Relaxed surfaces of Al2S3 (R-3c)

Miller indices refer to the conventional cell with roughly a = 6.0 Å, c = 16.5 Å. A slab's termination, or an adsorbate's site, needn't be the most stable one. Unless it was free, the lattice is the bulk crystal's, which may come from another functional.

A (0001) slab (12 Al and 18 S atoms), relaxed in r2SCAN:
30
Lattice="6.0401 0 0 -3.0201 5.2309 0 0 0 29.7914" pbc="T T F"
S 3.958 0.06 8.001
S 1.093 1.773 8.001
S 4.01 3.398 8.001
Al 0 0 8.833
Al 0 3.487 9.111
Al 3.02 1.744 9.339
S -0.952 1.813 10.779
S 1.926 3.5 10.779
S -0.973 5.149 10.779
Al 0 0 12.013
Al 0 3.487 12.325
S 0.917 1.627 13.538
S -2.069 3.623 13.538
S 1.153 5.211 13.538
Al 3.02 1.744 14.618
Al 0 0 15.174
S 2.103 0.117 16.254
S 4.888 1.763 16.254
S 2.069 3.351 16.254
Al 0 3.487 17.467
Al 3.02 1.744 17.779
S 0.973 1.826 19.013
S -1.926 3.475 19.013
S 0.952 5.161 19.013
Al 0 0 20.453
Al 0 3.487 20.68
Al 3.02 1.744 20.959
S -0.938 1.684 21.791
S 2.031 3.577 21.791
S -1.093 5.201 21.791
